Relaxed surfaces of RbBi4Mo12W30 (P4/mmm)

Miller indices refer to the conventional cell with roughly a = 4.5 Å, c = 41.5 Å. A slab's termination, or an adsorbate's site, needn't be the most stable one. Unless it was free, the lattice is the bulk crystal's, which may come from another functional.

A (001) slab (8 Bi, 24 Mo, 2 Rb and 60 W atoms), relaxed in r2SCAN:
94
Lattice="6.359 0 0 0 6.359 0 0 0 57.4685" pbc="T T F"
Rb 0 0 8.114
Bi 1.595 1.595 11.083
Bi 4.764 1.595 11.083
Bi 1.595 4.764 11.083
Bi 4.764 4.764 11.083
Mo 0 0 13.057
Mo 3.18 0 13.06
Mo 0 3.18 13.06
Mo 3.18 3.18 13.053
W 1.589 1.589 14.529
W 4.77 1.589 14.529
W 1.589 4.77 14.529
W 4.77 4.77 14.529
W 0 0 16.14
W 3.18 0 16.14
W 0 3.18 16.14
W 3.18 3.18 16.138
W 1.59 1.59 17.688
W 4.769 1.59 17.688
W 1.59 4.769 17.688
W 4.769 4.769 17.688
Mo 0 0 19.28
Mo 3.18 0 19.28
Mo 0 3.18 19.28
Mo 3.18 3.18 19.28
W 1.59 1.59 20.84
W 4.769 1.59 20.84
W 1.59 4.769 20.84
W 4.769 4.769 20.84
W 0 0 22.432
W 3.18 0 22.432
W 0 3.18 22.432
W 3.18 3.18 22.432
W 1.59 1.59 24.007
W 4.769 1.59 24.007
W 1.59 4.769 24.007
W 4.769 4.769 24.007
Mo 0 0 25.583
Mo 3.18 0 25.583
Mo 0 3.18 25.583
Mo 3.18 3.18 25.583
W 1.59 1.59 27.153
W 4.769 1.59 27.153
W 1.59 4.769 27.153
W 4.769 4.769 27.153
W 0 0 28.734
W 3.18 0 28.734
W 0 3.18 28.734
W 3.18 3.18 28.734
W 1.59 1.59 30.316
W 4.769 1.59 30.316
W 1.59 4.769 30.316
W 4.769 4.769 30.316
Mo 0 0 31.886
Mo 3.18 0 31.886
Mo 0 3.18 31.886
Mo 3.18 3.18 31.886
W 1.59 1.59 33.461
W 4.769 1.59 33.461
W 1.59 4.769 33.461
W 4.769 4.769 33.461
W 0 0 35.037
W 3.18 0 35.036
W 0 3.18 35.036
W 3.18 3.18 35.036
W 1.59 1.59 36.628
W 4.769 1.59 36.628
W 1.59 4.769 36.628
W 4.769 4.769 36.628
Mo 0 0 38.189
Mo 3.18 0 38.188
Mo 0 3.18 38.188
Mo 3.18 3.18 38.188
W 1.59 1.59 39.781
W 4.769 1.59 39.781
W 1.59 4.769 39.781
W 4.769 4.769 39.781
W 0 0 41.33
W 3.18 0 41.329
W 0 3.18 41.329
W 3.18 3.18 41.329
W 1.59 1.59 42.94
W 4.769 1.59 42.94
W 1.59 4.769 42.94
W 4.769 4.769 42.94
Mo 0 0 44.415
Mo 3.18 0 44.409
Mo 0 3.18 44.409
Mo 3.18 3.18 44.412
Bi 1.585 1.585 46.385
Bi 4.774 1.585 46.385
Bi 1.585 4.774 46.385
Bi 4.774 4.774 46.385
Rb 3.18 3.18 49.355

A (001) slab (4 Bi, 12 Mo, 1 Rb and 30 W atoms), relaxed in r2SCAN with the first 38 atoms held:
47
Lattice="4.4965 0 0 0 4.4965 0 0 0 54.3331" pbc="T T F"
W 0 0 13
W 2.248 2.248 13.002
W 2.248 0 14.548
W 0 2.248 14.548
Mo 0 0 16.143
Mo 2.248 2.248 16.144
W 2.248 0 17.7
W 0 2.248 17.7
W 0 0 19.295
W 2.248 2.248 19.295
W 2.248 0 20.869
W 0 2.248 20.869
Mo 0 0 22.447
Mo 2.248 2.248 22.447
W 2.248 0 24.016
W 0 2.248 24.016
W 0 0 25.599
W 2.248 2.248 25.599
W 2.248 0 27.181
W 0 2.248 27.181
Mo 0 0 28.751
Mo 2.248 2.248 28.751
W 2.248 0 30.329
W 0 2.248 30.329
W 0 0 31.903
W 2.248 2.248 31.903
W 2.248 0 33.498
W 0 2.248 33.498
Mo 0 0 35.055
Mo 2.248 2.248 35.054
W 2.248 0 36.65
W 0 2.248 36.65
W 0 0 38.198
W 2.248 2.248 38.196
W 2.248 0 39.807
W 0 2.248 39.807
Mo 0 0 41.288
Mo 2.248 2.248 41.276
Bi 2.248 0 7.908
Bi 0 2.248 7.908
Mo 0 0 9.934
Mo 2.248 2.248 9.934
W 2.248 0 11.384
W 0 2.248 11.384
Bi 2.248 0 43.257
Bi 0 2.248 43.257
Rb 0 0 46.434

A (100) slab (12 Bi, 36 Mo, 3 Rb and 90 W atoms), relaxed in r2SCAN with the first 47 atoms held:
141
Lattice="4.4965 0 0 0 41.5685 0 0 0 27.1413" pbc="T T F"
Rb 0 0 12.447
Bi 2.248 3.135 12.447
Mo 0 5.095 12.447
W 2.248 6.576 12.447
W 0 8.185 12.447
W 2.248 9.733 12.447
Mo 0 11.328 12.447
W 2.248 12.885 12.447
W 0 14.48 12.447
W 2.248 16.054 12.447
Mo 0 17.632 12.447
W 2.248 19.202 12.447
W 0 20.784 12.447
W 2.248 22.367 12.447
Mo 0 23.936 12.447
W 2.248 25.514 12.447
W 0 27.089 12.447
W 2.248 28.683 12.447
Mo 0 30.241 12.447
W 2.248 31.835 12.447
W 0 33.383 12.447
W 2.248 34.992 12.447
Mo 0 36.474 12.447
Bi 2.248 38.433 12.447
Bi 0 3.135 14.695
Mo 2.248 5.107 14.695
W 0 6.576 14.695
W 2.248 8.187 14.695
W 0 9.733 14.695
Mo 2.248 11.329 14.695
W 0 12.885 14.695
W 2.248 14.48 14.695
W 0 16.054 14.695
Mo 2.248 17.632 14.695
W 0 19.202 14.695
W 2.248 20.784 14.695
W 0 22.367 14.695
Mo 2.248 23.936 14.695
W 0 25.514 14.695
W 2.248 27.088 14.695
W 0 28.683 14.695
Mo 2.248 30.24 14.695
W 0 31.835 14.695
W 2.248 33.382 14.695
W 0 34.992 14.695
Mo 2.248 36.461 14.695
Bi 0 38.433 14.695
Bi 2.248 3.998 7.04
Bi 2.248 37.57 7.04
Rb 0 0 7.495
Mo 0 5.43 7.948
Mo 0 36.138 7.948
W 2.248 6.816 7.983
Mo 0 11.418 8.013
Mo 0 17.648 8.027
Mo 0 23.92 8.027
Mo 0 30.15 8.013
W 2.248 34.753 7.983
W 0 8.318 8.056
W 2.248 9.828 8.056
W 2.248 12.952 8.064
W 0 14.512 8.06
W 2.248 16.064 8.069
W 2.248 19.227 8.065
W 0 20.784 8.062
W 2.248 22.342 8.065
W 2.248 25.505 8.069
W 0 27.056 8.06
W 2.248 28.616 8.064
W 2.248 31.74 8.056
W 0 33.251 8.056
Bi 0 3.225 9.869
Bi 0 38.344 9.869
Mo 2.248 5.157 10.065
Mo 2.248 36.411 10.065
W 0 6.637 10.195
W 2.248 8.241 10.221
W 0 9.79 10.219
Mo 2.248 11.362 10.199
W 0 12.923 10.204
W 2.248 14.498 10.213
W 0 16.073 10.205
Mo 2.248 17.639 10.202
W 0 19.208 10.199
W 2.248 20.784 10.213
W 0 22.361 10.199
Mo 2.248 23.929 10.202
W 0 25.496 10.205
W 2.248 27.071 10.213
W 0 28.646 10.204
Mo 2.248 30.206 10.199
W 0 31.778 10.219
W 2.248 33.327 10.221
W 0 34.931 10.195
W 0 8.256 16.916
W 2.248 9.799 16.919
Mo 0 11.37 16.941
W 2.248 12.927 16.938
W 0 14.503 16.928
W 2.248 16.075 16.937
Mo 0 17.642 16.94
W 2.248 19.209 16.942
W 0 20.784 16.928
W 2.248 22.36 16.942
Mo 0 23.927 16.94
W 2.248 25.493 16.937
W 0 27.066 16.928
W 2.248 28.641 16.938
Mo 0 30.198 16.941
W 2.248 31.769 16.919
W 0 33.313 16.916
W 2.248 6.646 16.951
W 2.248 34.923 16.951
Mo 0 5.169 17.063
Mo 0 36.399 17.063
Bi 2.248 3.264 17.293
Bi 2.248 38.304 17.293
Rb 0 0 17.652
W 2.248 8.335 19.084
W 0 9.845 19.085
Mo 2.248 11.43 19.129
W 0 12.962 19.078
W 2.248 14.519 19.082
W 0 16.069 19.073
Mo 2.248 17.651 19.115
W 0 19.228 19.077
W 2.248 20.784 19.079
W 0 22.341 19.077
Mo 2.248 23.918 19.115
W 0 25.5 19.073
W 2.248 27.05 19.082
W 0 28.606 19.078
Mo 2.248 30.138 19.129
W 0 31.723 19.085
W 2.248 33.234 19.084
Mo 2.248 5.459 19.224
W 0 6.845 19.151
W 0 34.724 19.151
Mo 2.248 36.109 19.224
Bi 0 4.11 20.184
Bi 0 37.459 20.184

A (101) slab (12 Bi, 36 Mo, 3 Rb and 90 W atoms), relaxed in r2SCAN with the first 69 atoms held:
141
Lattice="4.4965 0 0 0 41.811 0 0 0 30.8721" pbc="T T F"
W 2.248 21.754 12.253
Bi 0 2.392 12.42
Mo 0 23.314 12.422
Mo 2.248 4.352 12.632
W 2.248 24.883 12.592
W 0 5.813 12.79
W 0 26.448 12.761
W 2.248 28.033 12.933
W 2.248 7.414 12.964
W 0 8.951 13.13
Mo 0 29.582 13.1
Mo 2.248 10.538 13.302
W 2.248 31.167 13.272
W 0 32.706 13.438
W 0 12.085 13.469
W 2.248 13.671 13.641
W 2.248 34.306 13.611
W 0 15.236 13.81
Mo 0 35.778 13.771
Mo 2.248 16.805 13.979
Bi 2.248 37.727 13.981
W 0 18.365 14.148
W 2.248 19.938 14.318
Rb 0 40.844 14.318
W 0 21.512 14.489
Bi 2.248 2.15 14.656
Mo 2.248 23.072 14.657
W 0 24.641 14.827
Mo 0 4.098 14.866
W 2.248 5.571 15.026
W 2.248 26.206 14.996
W 0 7.171 15.199
W 0 27.791 15.168
Mo 2.248 29.339 15.335
W 2.248 8.71 15.365
Mo 0 10.295 15.537
W 0 30.925 15.507
W 2.248 11.843 15.704
W 2.248 32.463 15.673
W 0 34.064 15.846
W 0 13.429 15.876
W 2.248 14.994 16.045
Mo 2.248 35.525 16.004
Mo 0 16.563 16.215
Bi 0 37.485 16.216
W 2.248 18.123 16.383
W 0 19.697 16.554
W 2.248 21.27 16.724
Bi 0 1.908 16.891
Mo 0 22.83 16.893
Mo 2.248 3.869 17.103
W 2.248 24.399 17.062
W 0 25.964 17.232
W 0 5.329 17.261
W 2.248 6.931 17.434
W 2.248 27.55 17.403
W 0 8.468 17.6
Mo 0 29.098 17.571
W 2.248 30.683 17.742
Mo 2.248 10.054 17.772
W 0 11.602 17.939
W 0 32.222 17.909
W 2.248 13.187 18.111
W 2.248 33.822 18.082
Mo 0 35.295 18.241
W 0 14.752 18.28
Mo 2.248 16.321 18.45
Bi 2.248 37.243 18.452
W 0 17.881 18.619
Bi 0 3.964 7.057
Mo 2.248 5.201 8.162
W 0 6.567 8.39
W 2.248 8.039 8.616
W 0 9.538 8.777
Mo 2.248 11.118 8.903
W 0 12.636 9.12
W 2.248 14.184 9.282
W 0 15.725 9.459
Rb 0 41.678 9.461
Mo 2.248 17.304 9.589
Bi 2.248 2.825 9.847
W 0 18.87 9.796
W 2.248 20.421 9.96
W 0 21.971 10.13
Mo 0 4.664 10.287
Mo 2.248 23.548 10.263
W 0 25.124 10.472
W 2.248 6.125 10.558
W 2.248 26.676 10.632
W 0 7.722 10.764
W 0 28.239 10.808
W 2.248 9.258 10.927
Mo 2.248 29.782 10.926
Bi 0 37.333 10.894
Mo 0 10.822 11.074
W 0 31.375 11.133
W 2.248 12.371 11.244
W 2.248 32.897 11.297
W 0 13.936 11.423
W 0 34.414 11.425
W 2.248 15.501 11.584
Mo 2.248 35.823 11.599
Mo 0 17.059 11.749
W 2.248 18.619 11.915
W 0 20.185 12.098
W 2.248 19.45 18.774
W 0 21.016 18.957
Mo 2.248 22.576 19.123
Mo 0 3.815 19.269
W 0 24.134 19.288
W 2.248 25.699 19.45
W 2.248 5.223 19.451
Rb 0 40.829 19.539
W 0 6.741 19.576
W 0 27.265 19.628
W 2.248 8.26 19.74
Mo 2.248 28.813 19.798
Mo 0 9.854 19.946
W 0 30.379 19.943
Bi 2.248 2.299 19.962
W 2.248 11.396 20.063
W 2.248 31.912 20.106
W 0 12.959 20.24
W 0 33.515 20.314
W 2.248 14.511 20.399
Mo 0 16.087 20.609
Mo 2.248 34.962 20.571
W 2.248 17.664 20.741
W 0 19.215 20.912
Bi 0 36.833 21.017
W 2.248 20.765 21.076
Mo 0 22.331 21.283
W 2.248 23.91 21.413
W 0 25.451 21.59
W 2.248 26.999 21.753
Mo 0 28.517 21.966
W 2.248 30.097 22.093
W 0 31.601 22.253
W 2.248 33.074 22.475
Mo 0 34.446 22.708
Bi 2.248 35.654 23.824

A (101) slab (20 Bi, 60 Mo, 5 Rb and 150 W atoms), relaxed in r2SCAN with the first 69 atoms held:
235
Lattice="4.4965 0 0 0 41.811 0 0 0 39.813" pbc="T T F"
W 2.248 21.27 16.724
Bi 0 1.908 16.891
Mo 0 22.83 16.893
Mo 2.248 3.869 17.103
W 2.248 24.399 17.062
W 0 25.964 17.232
W 0 5.329 17.261
W 2.248 6.931 17.434
W 2.248 27.55 17.403
W 0 8.468 17.6
Mo 0 29.098 17.571
W 2.248 30.683 17.742
Mo 2.248 10.054 17.772
W 0 11.602 17.939
W 0 32.222 17.909
W 2.248 13.187 18.111
W 2.248 33.822 18.082
Mo 0 35.295 18.241
W 0 14.752 18.28
Mo 2.248 16.321 18.45
Bi 2.248 37.243 18.452
W 0 17.881 18.619
W 2.248 19.455 18.789
Rb 0 40.36 18.789
W 0 21.028 18.959
Bi 2.248 1.667 19.126
Mo 2.248 22.588 19.128
Mo 0 3.615 19.337
W 0 24.157 19.298
W 2.248 5.087 19.496
W 2.248 25.722 19.467
W 0 27.308 19.638
W 0 6.687 19.669
W 2.248 8.226 19.836
Mo 2.248 28.855 19.806
Mo 0 9.812 20.007
W 0 30.442 19.977
W 2.248 31.979 20.144
W 2.248 11.36 20.175
W 0 12.945 20.346
W 0 33.58 20.317
W 2.248 14.51 20.515
Mo 2.248 35.041 20.475
Mo 0 16.079 20.685
Bi 0 37.001 20.687
W 2.248 17.64 20.854
W 0 19.213 21.024
W 2.248 20.786 21.194
Bi 0 1.425 21.361
Mo 0 22.347 21.363
W 2.248 23.916 21.533
Mo 2.248 3.385 21.573
W 0 4.846 21.731
W 0 25.481 21.702
W 2.248 6.447 21.905
W 2.248 27.066 21.874
Mo 0 28.614 22.041
W 0 7.984 22.071
Mo 2.248 9.571 22.242
W 2.248 30.2 22.213
W 0 11.118 22.41
W 0 31.739 22.379
W 2.248 12.704 22.581
W 2.248 33.339 22.552
Mo 0 34.811 22.711
W 0 14.269 22.751
Mo 2.248 15.838 22.92
Bi 2.248 36.759 22.922
W 0 17.398 23.089
Bi 0 4.236 6.865
Mo 2.248 5.405 8.045
Rb 0 0.695 8.091
W 0 6.755 8.323
W 2.248 8.201 8.6
W 0 9.675 8.795
Mo 2.248 11.222 8.924
W 0 12.721 9.152
W 2.248 14.246 9.313
W 0 15.774 9.486
Mo 2.248 17.334 9.603
Bi 2.248 2.997 9.668
W 0 18.884 9.815
W 2.248 20.425 9.973
Mo 0 4.812 10.145
W 0 21.965 10.143
Mo 2.248 23.528 10.264
W 2.248 6.245 10.493
W 0 25.083 10.48
Bi 0 36.998 10.521
W 2.248 26.62 10.637
W 0 7.822 10.757
W 0 28.152 10.81
Mo 2.248 29.674 10.917
W 2.248 9.344 10.956
Mo 0 10.896 11.115
W 0 31.224 11.133
W 2.248 12.433 11.292
W 2.248 32.714 11.276
W 0 34.193 11.338
Mo 2.248 35.574 11.377
W 0 13.988 11.468
W 2.248 15.541 11.626
Mo 0 17.089 11.779
W 2.248 18.635 11.947
Bi 0 2.538 12.126
W 0 20.192 12.122
W 2.248 21.751 12.277
Mo 0 23.3 12.439
Mo 2.248 4.421 12.478
W 2.248 24.848 12.615
W 0 5.862 12.725
W 0 26.403 12.793
W 2.248 7.467 12.968
W 2.248 27.962 12.954
Mo 0 29.506 13.117
W 0 9.003 13.171
Mo 2.248 10.593 13.344
W 2.248 31.06 13.305
W 0 12.135 13.522
W 0 32.591 13.456
Bi 2.248 37.589 13.461
W 2.248 34.193 13.563
Mo 0 35.669 13.565
W 2.248 13.714 13.689
Rb 0 40.749 13.805
W 0 15.272 13.857
Mo 2.248 16.834 14.012
W 0 18.383 14.185
W 2.248 19.947 14.347
Bi 2.248 2.201 14.521
W 0 21.512 14.515
Mo 2.248 23.065 14.672
Mo 0 4.126 14.789
W 0 24.625 14.85
W 2.248 5.567 14.983
W 2.248 26.184 15.018
W 0 7.175 15.189
W 0 27.762 15.194
W 2.248 8.715 15.375
Mo 2.248 29.306 15.354
W 0 30.896 15.535
Mo 0 10.31 15.555
W 2.248 11.86 15.728
W 2.248 32.438 15.686
W 0 34.062 15.816
W 0 13.447 15.9
Mo 2.248 35.518 15.911
Bi 0 37.437 15.999
W 2.248 15.012 16.069
Mo 0 16.577 16.234
W 2.248 18.133 16.403
W 0 19.703 16.57
W 2.248 18.965 23.244
W 0 20.535 23.41
Mo 2.248 22.092 23.58
Rb 0 39.925 23.606
W 0 23.657 23.745
Bi 2.248 1.246 23.8
Mo 0 3.146 23.892
W 2.248 25.222 23.914
W 2.248 4.607 23.996
W 0 6.229 24.128
W 0 26.81 24.085
W 2.248 7.769 24.279
Mo 2.248 28.36 24.258
W 0 29.956 24.437
Mo 0 9.358 24.461
W 2.248 10.902 24.62
W 2.248 31.497 24.621
W 0 12.482 24.796
W 0 33.111 24.827
W 2.248 14.041 24.963
Mo 2.248 34.545 25.018
Mo 0 15.602 25.142
W 2.248 17.155 25.299
Bi 0 36.474 25.326
W 0 18.721 25.466
W 2.248 20.286 25.629
Mo 0 21.836 25.801
W 2.248 23.398 25.957
W 0 24.958 26.125
W 0 4.471 26.245
Bi 0 1.051 26.302
Mo 2.248 2.991 26.26
W 2.248 26.537 26.291
W 2.248 6.064 26.361
W 0 7.6 26.512
Mo 0 28.081 26.469
W 2.248 29.674 26.64
Mo 2.248 9.154 26.698
W 0 31.21 26.84
W 0 10.7 26.859
W 2.248 12.26 27.021
W 2.248 32.818 27.083
W 0 13.817 27.198
Mo 0 34.262 27.328
Mo 2.248 15.366 27.374
W 0 16.916 27.536
W 2.248 18.476 27.691
Bi 2.248 36.173 27.733
W 0 20.034 27.867
Mo 2.248 21.582 28.034
W 0 23.131 28.188
W 2.248 24.686 28.345
Mo 0 3.067 28.396
W 2.248 4.447 28.48
W 0 5.936 28.536
W 0 26.243 28.521
W 2.248 7.427 28.68
Mo 2.248 27.78 28.697
Rb 0 39.96 28.835
Mo 0 8.982 28.895
W 0 29.336 28.852
W 2.248 10.505 29.002
W 2.248 30.856 29.049
Bi 2.248 1.577 29.201
W 0 12.042 29.175
W 2.248 13.58 29.331
W 0 32.444 29.313
Mo 0 15.138 29.549
Mo 2.248 33.871 29.636
W 2.248 16.703 29.669
W 0 18.244 29.84
W 2.248 19.786 29.997
Mo 0 21.338 30.209
Bi 0 35.735 30.203
W 2.248 22.899 30.326
W 0 24.43 30.499
W 2.248 25.958 30.659
Mo 0 27.461 30.883
W 2.248 29.011 31.013
W 0 30.493 31.205
W 2.248 31.944 31.472
Mo 0 33.297 31.759
Bi 2.248 34.452 32.935

A (201) slab (20 Bi, 60 Mo, 5 Rb and 150 W atoms), relaxed in r2SCAN with the first 84 atoms held:
235
Lattice="4.4965 0 0 0 83.2586 0 0 0 26.9555" pbc="T T F"
W 2.248 26.927 11.489
W 0 68.557 11.489
W 0 28.52 11.575
W 2.248 70.149 11.575
Mo 2.248 30.074 11.659
W 0 31.667 11.745
Mo 0 71.704 11.659
W 2.248 73.297 11.745
W 2.248 33.211 11.828
W 0 74.842 11.829
W 0 34.82 11.915
W 2.248 76.449 11.915
Mo 2.248 36.287 11.995
Mo 0 77.928 11.995
Bi 0 38.256 12.101
Bi 2.248 79.885 12.101
Rb 0 83.016 12.271
Bi 2.248 2.888 12.44
Bi 0 44.517 12.44
Mo 0 4.845 12.546
Mo 2.248 46.486 12.546
W 2.248 6.324 12.626
W 0 47.953 12.626
W 0 7.931 12.713
W 2.248 49.561 12.713
W 2.248 9.476 12.796
W 0 51.106 12.796
Mo 0 11.069 12.882
Mo 2.248 52.699 12.882
W 2.248 12.624 12.967
W 0 54.253 12.967
W 0 14.216 13.053
W 2.248 15.788 13.138
W 2.248 55.846 13.053
W 0 57.417 13.138
Mo 0 17.364 13.223
Mo 2.248 58.993 13.223
W 2.248 18.931 13.308
W 0 60.56 13.308
W 0 20.511 13.393
W 2.248 62.14 13.393
W 2.248 22.091 13.479
W 0 63.721 13.479
Mo 0 23.659 13.563
W 2.248 25.234 13.649
Mo 2.248 65.288 13.563
W 0 66.863 13.649
W 0 26.806 13.734
W 2.248 68.435 13.734
W 2.248 28.398 13.82
W 0 70.028 13.82
Mo 0 29.954 13.904
Mo 2.248 71.582 13.904
W 2.248 31.546 13.99
W 0 73.175 13.99
W 0 33.091 14.074
W 2.248 74.719 14.073
W 2.248 34.698 14.16
Mo 0 36.177 14.24
W 0 76.328 14.16
Mo 2.248 77.795 14.24
Bi 2.248 38.134 14.346
Bi 0 79.763 14.346
Rb 0 41.265 14.516
Bi 0 2.767 14.685
Bi 2.248 44.396 14.685
Mo 2.248 4.735 14.791
Mo 0 46.353 14.791
W 0 6.202 14.871
W 2.248 47.832 14.871
W 2.248 7.811 14.958
W 0 9.355 15.041
W 0 49.439 14.958
W 2.248 50.984 15.041
Mo 2.248 10.948 15.127
Mo 0 52.577 15.127
W 0 12.502 15.211
W 2.248 54.132 15.211
W 2.248 14.095 15.298
W 0 55.724 15.298
W 0 15.667 15.383
W 2.248 57.296 15.383
Mo 2.248 17.242 15.468
Mo 0 58.872 15.468
Bi 2.248 4.188 6.98
Bi 0 45.773 7.015
Mo 0 5.441 8.04
Mo 2.248 47.054 8.057
W 2.248 6.824 8.196
W 0 48.439 8.194
W 0 8.308 8.345
W 2.248 49.927 8.345
W 2.248 9.816 8.424
W 0 51.434 8.424
Mo 0 11.402 8.459
Mo 2.248 53.025 8.458
W 2.248 12.936 8.595
W 0 54.56 8.596
W 0 14.492 8.674
W 2.248 56.118 8.675
W 2.248 16.04 8.766
Mo 0 17.625 8.812
W 0 57.667 8.766
Mo 2.248 59.253 8.812
W 2.248 19.202 8.937
W 0 60.829 8.936
W 0 20.761 9.022
W 2.248 62.389 9.022
Bi 0 79.277 9.003
W 2.248 22.323 9.106
Bi 2.248 37.717 9.06
W 0 63.95 9.107
Mo 0 23.905 9.152
Mo 2.248 65.534 9.153
W 2.248 25.492 9.273
W 0 27.049 9.349
W 0 67.121 9.274
W 2.248 68.678 9.349
W 2.248 28.621 9.442
W 0 70.247 9.441
Mo 0 30.171 9.472
Rb 0 41.092 9.452
Mo 2.248 71.799 9.473
W 2.248 31.775 9.599
W 0 73.396 9.599
W 0 33.301 9.682
W 2.248 34.825 9.719
W 2.248 74.924 9.681
W 0 76.442 9.728
Bi 0 3.156 9.842
Mo 0 36.241 9.83
Mo 2.248 77.863 9.821
Bi 2.248 44.75 9.855
Mo 2.248 5.064 10.203
Mo 0 46.675 10.196
W 0 6.511 10.38
W 2.248 48.141 10.382
W 2.248 8.131 10.501
W 0 49.754 10.5
W 0 9.664 10.587
Mo 2.248 11.243 10.644
W 2.248 51.291 10.584
Mo 0 52.868 10.644
W 0 12.789 10.732
W 2.248 54.416 10.733
W 2.248 14.368 10.826
W 0 55.995 10.826
W 0 15.936 10.901
W 2.248 57.563 10.901
Mo 2.248 17.502 10.981
Mo 0 59.13 10.981
W 0 19.066 11.065
W 2.248 60.694 11.065
W 2.248 20.641 11.166
W 0 22.22 11.235
W 0 62.27 11.166
W 2.248 63.848 11.236
Mo 2.248 23.785 11.32
Mo 0 65.414 11.32
W 0 25.356 11.405
W 2.248 66.985 11.406
W 0 18.804 15.55
W 2.248 20.383 15.62
W 2.248 60.433 15.55
W 0 62.013 15.621
W 0 21.957 15.722
W 2.248 63.587 15.721
Mo 2.248 23.521 15.805
Mo 0 65.152 15.805
W 0 25.087 15.885
W 2.248 66.718 15.886
W 2.248 26.655 15.96
W 0 68.286 15.961
W 0 28.233 16.053
Mo 2.248 29.781 16.144
W 2.248 69.865 16.054
Mo 0 71.412 16.142
W 0 31.357 16.203
W 2.248 72.989 16.202
W 2.248 32.898 16.288
W 0 74.526 16.286
W 0 34.501 16.404
W 2.248 76.139 16.404
Mo 2.248 35.958 16.646
Mo 0 77.605 16.592
Bi 0 37.868 16.865
Bi 2.248 79.53 16.93
Mo 0 4.783 16.956
Mo 2.248 46.416 16.965
W 2.248 6.197 17.068
W 0 7.72 17.105
W 0 47.835 17.062
W 2.248 49.354 17.105
W 2.248 9.246 17.187
W 0 50.881 17.187
Mo 0 10.849 17.312
W 2.248 12.4 17.345
Mo 2.248 52.48 17.313
W 0 54.032 17.345
Rb 0 83.203 17.337
W 0 13.972 17.437
W 2.248 55.603 17.438
W 2.248 15.529 17.513
W 0 57.16 17.513
Mo 0 17.117 17.634
Mo 2.248 58.747 17.634
Bi 2.248 3.303 17.722
W 2.248 18.702 17.681
W 0 60.331 17.681
W 0 20.263 17.765
Bi 0 44.978 17.765
W 2.248 61.893 17.765
W 2.248 21.823 17.851
W 0 63.453 17.85
Mo 0 23.397 17.975
W 2.248 24.983 18.021
Mo 2.248 65.029 17.974
W 0 66.615 18.021
W 0 26.53 18.113
W 2.248 68.163 18.112
W 2.248 28.087 18.193
W 0 69.721 18.191
Mo 0 29.616 18.334
Mo 2.248 71.255 18.328
W 2.248 31.203 18.363
W 0 32.702 18.443
W 0 72.846 18.362
W 2.248 74.354 18.442
W 2.248 34.19 18.613
W 0 75.842 18.593
Mo 0 35.575 18.716
Mo 2.248 77.226 18.729
Bi 2.248 36.869 19.788
Bi 0 78.509 19.77
Rb 0 39.76 19.935
